Relaxed structures from a DFT study of a Si vacancy near the interface of HfO2/SiO2 on Si0.75Ge0.25(001) strained to Si

They can include metastable forms and reference structures, such as a clean host or a free molecule. Learned potentials proposed many of the starting structures, and made any amorphous part.

A periodic cell (Ge22H4Hf33O130Si99, charge -2), relaxed in r2SCAN:
288
Lattice="10.8885 0 0 0 10.8885 0 1.0626 -0.3853 38.1647" pbc="T T T"
O 2.781 2.769 0.046
O 8.247 8.141 0.086
Si 3.996 3.853 0.231
Si 9.423 9.265 0.205
Si 1.543 1.744 0.33
Si 1.939 7.05 0.305
Si 4 9.386 0.283
Si 7.149 6.983 0.393
Si 7.444 1.79 0.496
Si 9.076 3.561 0.486
Ge 2.76 0.051 1.547
Si 0.175 8.123 1.504
Si 8.448 0.038 1.643
Si 5.609 2.754 1.605
Si 3.005 5.495 1.643
Ge 5.521 8.173 1.621
Ge 8.235 5.386 1.722
Ge 10.891 2.746 1.76
Si 4.22 1.37 2.947
Ge 1.485 4.204 3.004
Si 9.73 6.781 2.967
Si 1.444 9.517 2.972
Ge 6.945 9.603 2.976
Si 6.842 4.085 3.122
Si 4.264 6.804 3.11
Si 9.692 1.292 3.179
Si 5.532 0.033 4.379
Ge 2.853 2.726 4.367
Si 8.259 2.711 4.43
Si 11.006 5.498 4.441
Ge 8.319 8.143 4.356
Si 2.831 8.192 4.372
Si 5.572 5.459 4.505
Si 0.175 10.834 4.472
Si 1.499 1.36 5.81
Si 6.882 1.369 5.76
Si 4.176 4.104 5.786
Si 9.641 4.091 5.789
Si 6.949 6.811 5.827
Si 1.474 6.853 5.761
Si 4.197 9.542 5.776
Si 9.649 9.515 5.776
Ge 8.258 -0.007 7.136
Si 2.872 0.036 7.177
Ge 5.513 2.717 7.16
Si 11 2.719 7.164
Ge 2.808 5.47 7.158
Si 8.309 5.46 7.189
Ge 10.968 8.145 7.18
Si 5.562 8.178 7.164
Si 9.633 1.357 8.534
Si 1.441 4.097 8.55
Si 4.215 6.805 8.541
Si 4.178 1.375 8.604
Ge 6.911 4.096 8.572
Si 9.613 6.807 8.615
Si 6.906 9.523 8.559
Ge 1.46 9.572 8.558
Si 5.604 0.036 9.918
Si 10.92 0 9.944
Si 2.822 2.795 9.931
Si 10.972 5.425 9.942
Si 5.521 5.459 9.941
Ge 2.845 8.159 9.948
Ge 8.262 2.651 9.984
Si 8.242 8.19 9.968
Si 1.391 1.419 11.194
Si 4.235 9.597 11.24
Si 9.543 4.152 11.293
Si 1.415 6.808 11.316
Si 6.911 6.776 11.285
Si 6.84 1.342 11.447
Si 4.255 4.052 11.363
Si 9.572 9.559 11.41
Ge 2.843 0.122 12.515
Ge 10.856 2.698 12.618
Si 2.848 5.493 12.617
Ge 5.545 8.192 12.639
Ge 7.979 5.214 12.747
Si 10.939 8.141 12.721
Si 5.756 2.892 12.83
Si 8.193 -0.016 12.899
Ge 1.487 4.066 13.89
Si 9.533 6.697 13.949
Si 1.494 9.605 13.854
Si 4.293 1.356 13.959
Si 4.158 6.856 14.038
Si 9.489 1.475 14.243
Ge 6.89 9.36 14.363
O 5.288 5.804 14.65
Si 2.644 2.479 15.16
Si 10.863 5.258 15.214
Si 0.425 0.267 15.296
Si 3.145 8.729 15.309
Si 4.932 10.394 15.333
O 7.288 4.186 15.586
Si 8.06 7.513 15.591
O 1.53 1.404 15.728
Si 6.531 5.647 15.684
Si 8.577 3.173 15.811
O 9.909 4.13 16.005
H 0.739 6.008 16.244
O 3.148 3.277 16.507
O 11.102 10.335 16.724
H 5.152 -0.069 16.753
O 2.356 8.65 16.802
O 5.702 5.613 17.103
O 8.702 7.793 17.146
Si 1.181 9.401 17.639
Si 8.068 2.715 18.103
Si 2.748 3.385 18.055
O 1.243 4.01 18.262
O 10.127 5.866 18.258
Si 9.727 7.431 18.345
O 11.079 8.318 18.34
O 6.629 3.468 18.366
Si 5.542 4.665 18.373
O 2.809 1.915 18.728
O 3.996 4.242 18.685
O 9.434 3.376 18.791
Si 10.671 4.459 18.849
O 1.914 10.28 18.811
O 7.748 1.329 18.916
Si 2.126 0.774 19.623
O 6.024 5.58 19.621
O 9.002 7.676 19.83
O 0.652 1.35 20.039
O 6.814 10.025 20.104
Si 7.666 0.524 20.31
O 10.899 4.722 20.435
O 9.237 0.238 20.675
O 2.984 0.559 20.987
Si 6.479 5.129 21.087
Si 10.51 1.042 21.214
O 7.93 4.491 21.349
Si 9.268 7.955 21.401
Hf 6.119 8.746 21.41
O 7.114 1.238 21.664
O 5.376 4.08 21.689
O 3.364 5.723 21.844
O 6.466 6.609 21.789
O 10.44 8.925 21.752
Hf 9.84 4.459 21.995
O 10.149 2.404 22.098
O 4.269 8.197 22.074
O 7.935 8.54 22.239
O 2.883 3.132 22.328
O 9.418 6.564 22.29
O 1.66 7.678 22.289
Si 3.958 4.319 22.383
O 11.208 0.273 22.472
Si 3.118 7.156 22.534
O 5.549 10.209 22.672
Hf 3.163 1.015 22.893
O 11.376 4.822 23.342
Hf 0.79 9.207 23.258
O 2.687 9.931 23.42
Hf 7.668 6.611 23.541
Hf 6.656 0.855 23.572
O 4.945 1.894 23.665
O 1.662 1.804 23.928
O 3.911 4.538 24.045
O 6.545 4.974 24.015
Hf 10.511 1.517 24.108
O 8.477 1.954 24.125
O 8.94 4.855 24.162
O 3.431 7.164 24.209
Hf 4.548 9.171 24.25
O 5.966 7.587 24.276
Hf 1.907 3.811 24.362
O 11.558 7.81 24.804
Hf 10.504 6.028 24.915
O 10.7 10.57 24.87
O 8.82 7.459 24.981
O 6.289 10.165 24.995
O 3.769 0.323 25.21
Hf 7.576 3.575 25.178
Hf 5.109 5.896 25.165
O 11.049 3.05 25.423
O 6.631 1.668 25.638
O 1.445 5.463 25.663
Hf 4.592 2.175 25.811
O 2.773 2.991 26.087
O 5.652 3.987 26.125
Hf 2.236 7.31 26.169
O 3.782 8.767 26.162
O 6.765 6.258 26.503
O 3.828 6.012 26.682
O 8.658 9.758 26.673
O 9.855 5.985 26.79
Hf 6.877 -0.24 26.86
Hf 10.582 10.398 26.93
O 1.502 0.755 26.999
Hf 8.354 7.58 26.959
O 1.341 9.103 27.019
Hf 3.085 10.469 27.037
O 8.055 3.74 27.073
O 9.967 1.428 27.178
Hf 0.99 2.694 27.321
O 4.75 0.907 27.485
O 6.529 8.837 27.696
Hf 6.561 4.899 28.06
O 2.017 6.907 28.233
O 10.023 7.942 28.186
O 7.304 1.126 28.316
O 10.434 3.889 28.363
Hf 8.924 2.469 28.526
O 2.272 3.792 28.482
O 4.937 3.701 28.658
Hf 3.441 5.456 28.663
O 8.077 6.154 28.722
Hf 10.006 5.831 28.912
O 5.276 6.399 29.009
O 2.825 9.717 29.017
O 10.673 10.323 29.017
Hf 0.889 8.495 29.13
Hf 5.629 1.869 29.338
O 0.957 1.852 29.493
Hf 5.787 8.345 29.523
O 7.338 3.438 29.552
O 5.447 10.506 29.822
O 3.753 1.507 30.027
O 11.121 6.917 30.265
O 9.313 1.858 30.424
Hf 2.383 2.964 30.352
O 2.929 5.109 30.541
O 7.406 8.211 30.493
Hf 10.93 0.472 30.731
Hf 3.64 10.369 30.673
O 9.563 4.651 30.883
O 4.436 8.478 31.039
O 0.947 9.346 31.038
O 5.871 2.49 31.385
Hf 7.953 3.223 31.543
O 1.973 0.844 31.739
O 1.071 3.672 31.806
Si 10.593 4.488 32.109
Si 7.73 8.383 32.066
O 3.518 3.364 32.215
O 7.08 4.908 32.197
O 9.189 7.812 32.32
Hf 11.183 7.856 32.295
O 9.902 0.069 32.419
O 2.406 7.202 32.406
O 7.486 9.927 32.454
Hf 2.53 5.17 32.613
Si 4.851 2.586 32.659
O 7.825 1.678 32.76
O 11.249 5.799 32.774
O 6.517 7.567 32.874
O 3.221 9.823 32.852
O 4.277 1.097 33.014
Si 8.428 0.222 33.066
Si 2.76 0.462 33.137
O 4.731 5.93 33.069
Hf 4.064 7.939 33.11
O 9.754 3.574 33.196
Si 6.381 5.917 33.214
O 5.441 3.308 33.995
O 11.178 8.721 34.075
O 1.915 0.768 34.438
O 2.453 5.176 34.568
O 7.181 5.815 34.626
O 8.265 0.045 34.686
Si 9.966 3.418 34.868
O 3.422 7.582 34.958
O 11.497 2.872 35.18
O 3.473 2.517 35.445
O 8.768 2.487 35.382
O 9.623 4.899 35.398
O 9.245 7.449 35.361
Si 5.1 2.778 35.525
Si 10.739 8.127 35.51
O 6.178 1.54 35.63
Si 1.94 1.944 35.572
Si 8.473 6.045 35.603
Si 2.434 6.427 35.594
Si 7.791 1.217 35.699
O 11.811 6.961 35.83
O 5.418 3.764 36.778
O 10.788 9.186 36.762
O 1.823 1.251 37.022
O 2.809 5.847 37.061
O 7.835 5.972 37.086
O 8.101 0.751 37.196
H 5.704 9.573 37.23
H 10.623 3.58 37.315
O 3.943 7.907 37.961

A periodic cell (Ge22H4Hf33O130Si99, charge -4), relaxed in r2SCAN:
288
Lattice="10.8885 0 0 0 10.8885 0 1.0626 -0.3853 38.1647" pbc="T T T"
O 2.795 2.754 0.12
O 8.255 8.122 0.143
Si 9.426 9.251 0.217
Si 4.004 3.849 0.257
Si 1.946 7.037 0.298
Si 4.02 9.374 0.31
Si 1.546 1.739 0.367
Si 7.142 6.97 0.407
Si 7.448 1.772 0.5
Si 9.087 3.541 0.513
Si 0.187 8.106 1.511
Ge 2.771 0.035 1.567
Si 5.623 2.741 1.624
Si 8.457 0.023 1.655
Ge 8.236 5.368 1.734
Si 3.008 5.487 1.658
Ge 5.533 8.156 1.656
Ge 10.896 2.729 1.802
Si 4.238 1.349 2.962
Ge 1.502 4.188 3.026
Si 9.745 6.758 2.972
Si 1.46 9.489 2.984
Ge 6.966 9.585 2.996
Si 6.857 4.063 3.141
Si 4.277 6.777 3.132
Si 9.703 1.26 3.201
Si 5.55 0.009 4.395
Ge 2.872 2.702 4.383
Si 8.275 2.682 4.442
Ge 8.34 8.117 4.37
Si 2.847 8.166 4.387
Si 5.588 5.428 4.529
Si 0.13 5.476 4.454
Si 0.195 10.802 4.488
Si 1.524 1.326 5.824
Si 6.904 1.341 5.772
Si 4.196 4.068 5.81
Si 9.664 4.054 5.795
Si 1.497 6.82 5.772
Si 6.979 6.778 5.844
Si 4.222 9.508 5.786
Si 9.676 9.479 5.793
Ge 8.284 -0.036 7.142
Si 2.901 -0.003 7.188
Ge 5.537 2.675 7.178
Si 11.025 2.688 7.174
Ge 2.827 5.438 7.175
Si 8.341 5.415 7.199
Si 5.585 8.141 7.176
Ge 11 8.106 7.195
Si 9.66 1.325 8.54
Si 4.214 1.318 8.622
Si 1.468 4.055 8.567
Ge 6.929 4.064 8.581
Si 9.671 6.739 8.623
Si 4.241 6.766 8.561
Ge 1.502 9.523 8.57
Si 6.941 9.484 8.557
Si 5.639 -0.03 9.941
Si 10.961 -0.04 9.931
Si 2.864 2.753 9.931
Si 8.279 8.119 9.929
Ge 8.282 2.621 9.985
Si 5.542 5.417 9.964
Si 11.027 5.377 9.992
Ge 2.88 8.111 9.982
Si 1.447 1.368 11.178
Si 9.555 4.113 11.311
Si 6.96 6.737 11.277
Si 4.296 9.513 11.287
Si 9.633 9.456 11.341
Si 6.875 1.301 11.444
Si 4.287 3.992 11.388
Si 1.509 6.733 11.39
Ge 2.902 0.078 12.512
Ge 10.901 2.641 12.575
Si 2.969 5.434 12.74
Ge 5.612 8.091 12.703
Si 10.983 8.086 12.721
Si 5.787 2.848 12.849
Ge 7.992 5.204 12.773
Si 8.244 10.743 12.773
Si 1.595 9.512 13.825
Ge 1.447 4.042 13.902
Si 4.293 1.351 13.979
Si 9.514 6.723 13.965
Si 9.603 1.246 14.063
Si 4.383 6.707 14.24
Ge 6.937 9.384 14.345
O 8.506 2.141 14.935
Si 0.503 0.157 15.237
Si 2.614 2.469 15.171
Si 10.805 5.262 15.218
Si 3.24 8.65 15.301
Si 4.969 10.386 15.321
O 7.085 4.369 15.589
Si 6.297 5.832 15.632
Si 8.039 7.57 15.622
O 1.541 1.343 15.717
Si 8.341 3.386 15.961
O 9.756 4.204 15.964
H 0.712 5.967 16.254
O 3.078 3.34 16.482
O 11.11 10.216 16.631
H 5.212 -0.101 16.741
O 2.399 8.582 16.759
O 5.467 5.714 17.056
O 8.691 7.841 17.162
Si 1.211 9.338 17.585
Si 2.664 3.442 18.037
Si 7.942 2.852 18.2
O 1.149 4.032 18.24
O 10.057 5.885 18.251
O 11.114 8.275 18.306
O 6.498 3.609 18.408
Si 5.405 4.806 18.383
Si 9.716 7.46 18.373
O 2.757 1.946 18.627
O 3.872 4.333 18.68
O 1.922 10.295 18.684
O 9.362 3.429 18.831
Si 10.608 4.502 18.896
O 7.641 1.444 18.956
Si 2.101 0.782 19.518
O 5.923 5.734 19.599
O 9.037 7.751 19.849
O 0.629 1.339 19.95
O 6.801 10.057 20.042
Si 7.64 0.543 20.313
O 10.856 4.771 20.458
O 9.233 0.258 20.595
O 3.01 0.548 20.824
Si 6.416 5.203 21.054
Si 10.511 1.046 21.163
O 7.863 4.521 21.219
O 4.194 8.152 21.445
Hf 6.057 8.778 21.355
Si 9.235 7.984 21.453
O 5.311 4.13 21.6
O 7.112 1.215 21.684
O 3.247 5.737 21.717
O 6.426 6.638 21.815
O 10.375 8.962 21.881
O 10.118 2.401 22.03
Hf 9.736 4.454 21.998
O 2.839 3.151 22.188
O 1.686 7.802 22.191
O 7.888 8.544 22.236
Si 3.876 4.368 22.278
O 9.373 6.557 22.269
Si 3.162 7.248 22.299
O 11.29 0.308 22.39
Hf 3.112 1.055 22.72
O 5.503 10.135 22.687
O 11.307 4.791 23.288
Hf 0.855 9.244 23.273
O 2.782 10.015 23.423
Hf 6.628 0.834 23.602
O 4.822 1.778 23.597
Hf 7.622 6.666 23.58
O 1.689 1.82 23.884
O 3.855 4.574 23.939
O 3.583 7.277 23.932
O 6.49 4.993 23.967
Hf 10.512 1.545 24.082
O 8.472 1.97 24.115
O 8.889 4.861 24.123
Hf 1.883 3.835 24.309
O 5.992 7.637 24.344
Hf 4.573 9.259 24.412
O 0.693 7.844 24.784
Hf 10.483 6.04 24.851
O 8.88 7.469 24.941
O 10.789 10.628 24.857
O 6.446 10.148 24.971
Hf 5.057 5.915 25.111
Hf 7.501 3.597 25.175
O 3.991 0.181 25.43
O 11.041 3.026 25.395
O 6.538 1.732 25.537
O 1.444 5.477 25.544
Hf 4.526 2.202 25.834
O 2.715 3.05 26.027
O 5.57 4.007 26.091
O 3.677 8.632 26.143
Hf 2.146 7.283 26.242
O 6.824 6.205 26.425
O 3.759 5.995 26.627
O 8.773 9.735 26.682
O 9.958 5.958 26.755
Hf 10.649 10.422 26.934
Hf 6.809 10.521 26.919
Hf 8.465 7.595 26.956
O 1.638 0.755 27.135
O 8 3.72 27.066
O 1.368 9.095 27.122
O 10.025 1.435 27.195
Hf 3.273 10.363 27.199
Hf 1.015 2.652 27.311
O 4.578 1.303 27.612
O 6.898 8.623 27.752
Hf 6.576 4.999 28.058
O 10.084 7.873 28.235
O 7.248 1.117 28.265
O 1.937 6.84 28.25
O 10.413 3.851 28.377
Hf 8.879 2.443 28.491
O 2.267 3.779 28.487
O 4.943 3.884 28.734
Hf 3.48 5.457 28.663
O 8.148 6.089 28.734
Hf 10.075 5.803 28.902
O 5.218 6.561 28.902
O 10.674 10.311 29.033
Hf 0.896 8.495 29.185
O 2.891 9.639 29.175
Hf 5.585 1.919 29.33
Hf 5.612 8.591 29.306
O 7.306 3.42 29.548
O 0.913 1.871 29.577
O 5.429 -0.177 29.966
O 3.712 1.602 30.137
O 11.134 6.897 30.33
O 9.24 1.833 30.415
Hf 2.331 3.013 30.37
O 7.225 8.388 30.398
O 2.892 5.155 30.541
Hf 10.877 0.477 30.743
Hf 3.64 10.468 30.798
O 9.54 4.633 30.932
O 4.472 8.594 31.13
O 11.752 9.366 31.09
O 5.837 2.562 31.432
Hf 7.91 3.234 31.516
O 1.907 0.856 31.822
O 1.05 3.737 31.859
Si 7.616 8.474 31.941
Si 10.556 4.516 32.167
O 7.084 4.936 32.223
O 9.094 7.91 32.2
O 3.476 3.429 32.263
Hf 11.076 7.873 32.282
O 2.366 7.25 32.417
O 9.858 0.106 32.46
O 7.409 9.993 32.46
Hf 2.489 5.231 32.601
Si 4.803 2.64 32.679
O 7.8 1.736 32.813
O 11.172 5.84 32.847
O 6.496 7.607 32.843
O 3.185 9.864 32.963
Si 8.376 0.259 33.07
O 4.213 1.157 33.068
O 4.716 5.963 33.076
Hf 4.054 7.98 33.064
Si 2.702 0.496 33.205
Si 6.367 5.972 33.192
O 9.759 3.582 33.269
O 5.401 3.335 34.039
O 11.114 8.731 34.094
O 1.873 0.804 34.52
O 2.425 5.199 34.575
O 7.148 5.87 34.636
O 8.218 0.062 34.702
Si 9.943 3.438 34.915
O 3.422 7.613 34.982
O 11.473 2.913 35.283
O 9.225 7.458 35.418
O 3.45 2.548 35.537
O 8.764 2.493 35.463
O 9.575 4.907 35.472
Si 10.724 8.13 35.521
Si 1.915 1.983 35.632
Si 5.077 2.803 35.55
Si 8.43 6.064 35.614
Si 2.437 6.461 35.579
Si 7.767 1.228 35.716
O 6.156 1.569 35.69
O 11.811 6.989 35.878
O 5.406 3.778 36.822
O 10.767 9.191 36.791
O 1.807 1.271 37.086
O 2.811 5.855 37.059
O 7.787 5.994 37.11
O 8.077 0.735 37.22
H 5.739 9.56 37.269
H 10.664 3.589 37.368
O 3.965 7.896 38.003

A periodic cell (Ge22H4Hf33O130Si99, charge -4), relaxed in r2SCAN:
288
Lattice="10.8885 0 0 0 10.8885 0 1.0626 -0.3853 38.1647" pbc="T T T"
O 2.848 2.798 0.125
O 8.304 8.167 0.137
Si 9.474 9.298 0.206
Si 4.054 3.897 0.252
Si 1.996 7.086 0.298
Si 4.07 9.422 0.296
Si 1.597 1.784 0.375
Si 7.191 7.016 0.405
Si 7.501 1.823 0.501
Si 9.144 3.594 0.505
Si 0.243 8.166 1.509
Ge 2.833 0.085 1.564
Si 8.521 0.079 1.649
Si 5.686 2.804 1.631
Ge 5.588 8.217 1.647
Ge 8.3 5.424 1.727
Si 3.068 5.543 1.655
Ge 0.065 2.79 1.8
Si 4.301 1.403 2.958
Ge 1.562 4.246 3.022
Si 9.804 6.816 2.969
Si 1.523 9.546 2.985
Ge 7.025 9.645 2.986
Si 6.932 4.128 3.147
Si 4.339 6.838 3.126
Si 9.769 1.316 3.196
Si 5.618 0.071 4.392
Si 8.359 2.748 4.444
Ge 2.937 2.761 4.375
Si 2.916 8.227 4.388
Ge 8.401 8.181 4.362
Si 0.265 -0.02 4.486
Si 0.197 5.539 4.45
Si 5.659 5.501 4.525
Si 1.598 1.389 5.825
Si 6.976 1.414 5.756
Si 4.265 4.136 5.79
Si 9.756 4.114 5.813
Si 7.048 6.849 5.846
Si 1.565 6.879 5.766
Si 9.742 9.544 5.781
Si 4.294 9.573 5.79
Ge 8.359 0.049 7.12
Si 2.976 0.068 7.19
Si 0.25 2.759 7.206
Ge 5.611 2.755 7.155
Ge 2.907 5.504 7.165
Si 8.412 5.484 7.191
Si 5.655 8.21 7.189
Ge 11.065 8.167 7.177
Si 9.739 1.396 8.531
Si 7.023 9.577 8.539
Si 4.304 1.407 8.609
Si 1.61 4.127 8.613
Ge 6.984 4.151 8.569
Si 4.302 6.825 8.571
Si 9.745 6.799 8.609
Ge 1.571 9.579 8.55
Si 5.692 0.045 9.919
Si 11.037 0.015 9.906
Si 8.357 8.205 9.891
Ge 8.362 2.723 9.951
Si 3.047 2.837 10.007
Si 11.109 5.441 9.98
Si 5.623 5.506 9.985
Ge 2.933 8.172 9.981
Si 1.544 1.433 11.115
Si 7.003 6.891 11.245
Si 9.618 4.207 11.295
Si 9.711 9.5 11.311
Si 4.361 9.581 11.264
Si 7.034 1.312 11.379
Si 1.569 6.782 11.395
Si 4.474 4.128 11.561
Ge 2.926 0.109 12.474
Ge 10.982 2.68 12.477
Ge 8.032 5.365 12.706
Si 11.017 8.123 12.717
Ge 5.646 8.202 12.713
Si 8.311 10.757 12.734
Si 3.007 5.537 12.814
Si 5.873 2.609 12.975
Si 1.6 9.582 13.825
Ge 1.435 4.086 13.876
Si 9.727 1.245 13.95
Si 9.474 6.832 13.99
Si 4.236 1.312 14.071
O 6.97 2.883 14.207
Si 4.33 6.916 14.265
Ge 6.979 9.467 14.373
Si 8.353 2.708 15.074
Si 10.524 5.085 15.058
Si 0.504 0.192 15.208
Si 2.568 2.519 15.177
Si 3.187 8.735 15.308
O 9.266 4.036 15.371
Si 4.974 10.387 15.394
Si 6.103 5.867 15.497
Si 7.899 7.574 15.638
O 1.511 1.385 15.727
H 11.138 5.485 16.332
O 7.952 2.109 16.541
O 3.057 3.354 16.487
O 11.058 10.244 16.586
H 5.204 -0.062 16.803
O 2.329 8.602 16.752
O 5.342 5.749 17.014
O 8.591 7.806 17.167
Si 1.127 9.352 17.562
Si 7.83 2.685 18.049
Si 2.626 3.427 18.04
O 6.482 3.585 18.043
O 1.1 4.01 18.2
Si 5.382 4.758 18.266
O 10.007 5.874 18.271
O 11.02 8.282 18.256
O 9.266 3.394 18.415
Si 9.636 7.441 18.358
O 2.689 1.926 18.627
O 3.866 4.274 18.681
O 1.823 10.291 18.688
Si 10.499 4.415 18.775
O 7.513 1.498 19.093
Si 2.033 0.77 19.529
O 5.978 5.568 19.532
O 8.976 7.738 19.841
O 0.569 1.333 19.982
O 6.738 10.037 20.096
Si 7.581 0.519 20.376
O 10.67 4.513 20.365
O 9.182 0.223 20.593
O 2.949 0.519 20.829
Si 6.393 5.109 21.022
Si 10.457 0.997 21.189
O 7.82 4.398 21.234
Si 9.185 7.932 21.445
Hf 6.018 8.729 21.394
O 5.263 4.073 21.587
O 4.158 8.102 21.564
O 3.204 5.687 21.75
O 7.096 1.166 21.769
O 6.414 6.562 21.753
O 10.325 8.904 21.889
Hf 9.684 4.378 22.006
O 10.055 2.329 22.087
O 2.8 3.099 22.203
O 9.322 6.487 22.228
O 1.626 7.736 22.216
Si 3.844 4.312 22.288
O 7.846 8.486 22.252
O 11.238 0.247 22.403
Si 3.097 7.184 22.36
Hf 3.082 1.003 22.733
O 5.456 10.106 22.712
O 11.276 4.748 23.272
Hf 0.797 9.198 23.285
O 2.73 9.959 23.43
O 4.788 1.744 23.62
Hf 7.58 6.594 23.555
Hf 6.583 0.771 23.658
O 1.653 1.763 23.892
O 3.826 4.516 23.949
O 6.453 4.929 23.964
O 3.48 7.21 24.008
Hf 10.474 1.493 24.109
O 8.853 4.804 24.127
O 8.437 1.91 24.172
Hf 1.844 3.785 24.307
O 5.925 7.567 24.275
Hf 4.516 9.198 24.408
O 11.529 7.799 24.799
Hf 10.447 5.987 24.851
O 8.829 7.408 24.922
O 10.758 10.571 24.87
O 6.39 10.066 25.002
Hf 5.026 5.856 25.119
Hf 7.468 3.542 25.186
O 3.95 0.136 25.427
O 11.011 2.99 25.399
O 1.411 5.434 25.538
O 6.498 1.665 25.581
Hf 4.485 2.16 25.844
O 2.677 3.012 26.033
O 5.539 3.955 26.094
Hf 2.13 7.243 26.221
O 3.681 8.589 26.173
O 6.781 6.17 26.421
O 3.731 5.939 26.633
O 8.744 9.696 26.684
O 9.92 5.916 26.752
Hf 8.439 7.56 26.946
Hf 10.623 10.379 26.948
Hf 6.779 10.481 26.936
O 1.609 0.718 27.146
O 7.972 3.688 27.071
O 1.356 9.061 27.114
O 10 1.396 27.2
Hf 3.249 10.328 27.208
Hf 0.992 2.617 27.322
O 4.537 1.266 27.625
O 6.873 8.575 27.753
Hf 6.55 4.973 28.067
O 1.914 6.806 28.24
O 10.071 7.843 28.216
O 7.222 1.083 28.28
O 10.389 3.819 28.379
Hf 8.853 2.409 28.494
O 2.245 3.75 28.496
O 4.922 3.854 28.742
Hf 3.456 5.432 28.669
O 8.127 6.065 28.732
Hf 10.054 5.775 28.898
O 5.197 6.531 28.909
O 10.654 10.276 29.043
Hf 0.884 8.463 29.18
O 2.871 9.604 29.179
Hf 5.562 1.889 29.338
Hf 5.596 8.568 29.313
O 0.9 1.843 29.589
O 7.291 3.399 29.552
O 5.403 -0.202 29.981
O 3.694 1.578 30.155
O 11.114 6.876 30.326
O 9.225 1.807 30.418
Hf 2.316 2.991 30.383
O 7.216 8.391 30.404
O 2.87 5.134 30.551
Hf 10.865 0.452 30.75
Hf 3.611 10.439 30.804
O 9.535 4.611 30.934
O 4.454 8.568 31.132
O 0.868 9.343 31.089
O 5.829 2.542 31.435
Hf 7.899 3.217 31.518
O 1.896 0.837 31.842
O 1.043 3.715 31.874
Si 7.613 8.468 31.946
Si 10.549 4.499 32.169
O 7.084 4.922 32.231
O 9.092 7.904 32.202
O 3.472 3.416 32.274
Hf 11.076 7.856 32.281
O 2.365 7.23 32.424
O 9.853 0.093 32.473
O 7.406 9.982 32.484
Hf 2.483 5.213 32.614
Si 4.801 2.625 32.687
O 7.797 1.727 32.824
O 11.168 5.824 32.846
O 6.494 7.595 32.844
O 3.185 9.851 32.97
Si 8.373 0.251 33.087
O 4.212 1.147 33.087
O 4.72 5.949 33.093
Hf 4.056 7.963 33.066
Si 2.704 0.483 33.219
Si 6.372 5.961 33.202
O 9.755 3.575 33.279
O 5.415 3.329 34.036
O 11.133 8.727 34.085
O 1.89 0.801 34.543
O 2.424 5.203 34.591
O 7.166 5.873 34.641
O 8.224 0.067 34.722
Si 9.955 3.444 34.921
O 3.426 7.62 34.986
O 11.486 2.914 35.286
O 9.242 7.473 35.416
O 8.776 2.504 35.476
O 3.467 2.566 35.543
O 9.592 4.916 35.475
Si 10.743 8.144 35.519
Si 1.934 1.994 35.64
Si 5.095 2.817 35.554
Si 8.45 6.077 35.615
Si 2.446 6.471 35.589
Si 7.78 1.239 35.732
O 6.169 1.58 35.709
O 11.82 6.999 35.892
O 5.438 3.811 36.81
O 10.8 9.223 36.774
O 1.842 1.299 37.104
O 2.838 5.888 37.073
O 7.82 6.026 37.118
O 8.1 0.762 37.24
H 5.783 9.607 37.252
H 10.726 3.645 37.363
O 4.017 7.94 37.99
